Relaxed structures from a DFT study of a vacancy of O next to a vacancy of Zn in ZnO (P63mc)

They can include metastable forms, forms that only their symmetry keeps from distorting, and reference structures, such as a clean host or a free molecule. Many lattices were held, and may come from another functional. Learned potentials proposed many of the starting structures, and made any amorphous part.

A supercell with the defect (69 O and 69 Zn atoms, charge +2, net moment 2 μB), relaxed in HSE06:
138
Lattice="0 11.2078 -5.2115 8.0885 -8.4059 -5.2115 -8.0885 -8.4059 -5.2115" pbc="T T T"
O 0.002 -9.325 -13.671
O -0.003 -3.726 -13.679
Zn -1.568 -4.636 -13.064
Zn 1.556 -4.634 -13.072
Zn -0.002 -1.917 -13.055
Zn -0.016 -7.474 -12.978
Zn -3.227 -1.869 -13.02
Zn 3.221 -1.847 -12.972
O 0.003 -12.848 -11.132
O 1.615 -10.279 -11.056
O -1.613 -4.678 -11.063
O 1.622 -4.676 -11.078
O 0.01 -1.861 -11.053
O -4.843 0.941 -11.067
O -1.604 -10.277 -11.05
O -3.211 -7.477 -11.04
O 0.01 -7.48 -11.027
O 3.225 -7.473 -11.03
O -3.216 -1.866 -11.05
O 3.228 -1.866 -11.018
O -1.613 0.945 -11.029
O 1.626 0.933 -11.018
O 4.855 0.939 -11.045
Zn 0.005 -3.735 -10.452
Zn -1.695 -12.104 -10.367
Zn 1.684 -12.096 -10.355
Zn 0.006 -9.339 -10.399
Zn -1.597 -6.523 -10.416
Zn 1.615 -6.518 -10.411
Zn -3.204 -3.735 -10.433
Zn 3.212 -3.743 -10.419
Zn -4.818 -0.973 -10.43
Zn -1.594 -0.934 -10.429
Zn 1.604 -0.934 -10.394
Zn 4.838 -0.936 -10.408
Zn 6.47 1.786 -10.363
Zn -3.22 1.859 -10.402
Zn 0.012 1.858 -10.389
Zn 3.231 1.862 -10.391
Zn -6.475 1.464 -10.279
O -6.472 -3.727 -8.456
O 0.001 -3.741 -8.461
O -4.863 -0.916 -8.458
O -1.64 4.662 -8.461
O -1.618 -12.13 -8.428
O 1.621 -12.133 -8.423
O -3.23 -9.341 -8.441
O 0.006 -9.343 -8.431
O 3.231 -9.343 -8.432
O -4.836 -6.523 -8.445
O -1.61 -6.538 -8.435
O 1.625 -6.537 -8.435
O 4.854 -6.536 -8.434
O -3.234 -3.728 -8.448
O 3.233 -3.737 -8.441
O 6.468 -3.729 -8.446
O -1.621 -0.932 -8.447
O 1.618 -0.926 -8.405
O 4.862 -0.928 -8.437
O -6.468 1.865 -8.435
O -3.243 1.869 -8.437
O 0.006 1.87 -8.399
O 3.234 1.866 -8.408
O 6.478 1.865 -8.43
O -4.848 4.674 -8.429
O 1.618 4.673 -8.446
O 4.853 4.672 -8.436
Zn -4.833 -10.287 -7.843
Zn -1.604 -10.268 -7.792
Zn 1.613 -10.268 -7.779
Zn 4.841 -10.28 -7.816
Zn -3.213 -7.479 -7.838
Zn 0.012 -7.474 -7.819
Zn 3.229 -7.476 -7.811
Zn -1.612 -4.664 -7.832
Zn 1.611 -4.668 -7.822
Zn 4.844 -4.662 -7.824
Zn -4.847 -4.643 -7.846
Zn -6.471 -1.853 -7.824
Zn -3.24 -1.857 -7.836
Zn -0.01 -1.882 -7.838
Zn 3.245 -1.872 -7.829
Zn 6.475 -1.858 -7.816
Zn -4.835 0.933 -7.774
Zn -1.624 0.926 -7.827
Zn 1.622 0.933 -7.78
Zn 4.86 0.935 -7.805
Zn -3.227 3.716 -7.777
Zn 3.237 3.744 -7.818
Zn -0.004 3.756 -7.832
Zn -1.637 6.531 -7.837
Zn 1.617 6.54 -7.832
O 6.286 -7.589 -5.922
O -4.859 -4.655 -5.856
O -3.253 -1.848 -5.854
O -1.645 6.54 -5.858
O -0.012 9.332 -5.862
O -3.238 -7.483 -5.85
O 0.019 -7.492 -5.835
O 3.249 -7.481 -5.827
O -1.638 -4.685 -5.843
O 1.614 -4.677 -5.839
O 4.856 -4.668 -5.841
O -0.02 -1.889 -5.847
O 3.257 -1.878 -5.842
O -1.64 0.934 -5.837
O -3.245 3.734 -5.82
O -0.007 3.774 -5.842
O 3.241 3.762 -5.837
O 1.62 6.566 -5.847
O 1.625 0.934 -5.742
Zn 1.615 -1.004 -5.283
Zn -0.045 1.907 -5.315
Zn 3.298 1.906 -5.268
Zn -1.565 -6.55 -5.225
Zn 1.623 -6.541 -5.213
Zn 4.791 -6.487 -5.164
Zn -0.009 -3.759 -5.223
Zn -3.204 -3.682 -5.221
Zn 3.222 -3.742 -5.216
Zn -4.863 -0.925 -5.193
Zn -1.626 -0.939 -5.237
Zn 4.864 -0.933 -5.21
Zn -3.258 1.871 -5.204
Zn -1.643 4.683 -5.217
Zn 1.626 4.694 -5.234
Zn -0.033 7.414 -5.221
Zn -4.506 -6.33 -5.062
O -0.013 1.879 -3.263
O -3.256 -3.741 -3.246
O -0.012 -3.749 -3.241
O 3.24 -3.741 -3.237
O 1.613 -0.962 -3.244
O -1.623 -0.94 -3.245
Zn 1.627 0.925 -3.146
Zn -1.617 0.93 -2.709
Zn 0 3.743 -2.707
Zn -0.019 -1.891 -2.64
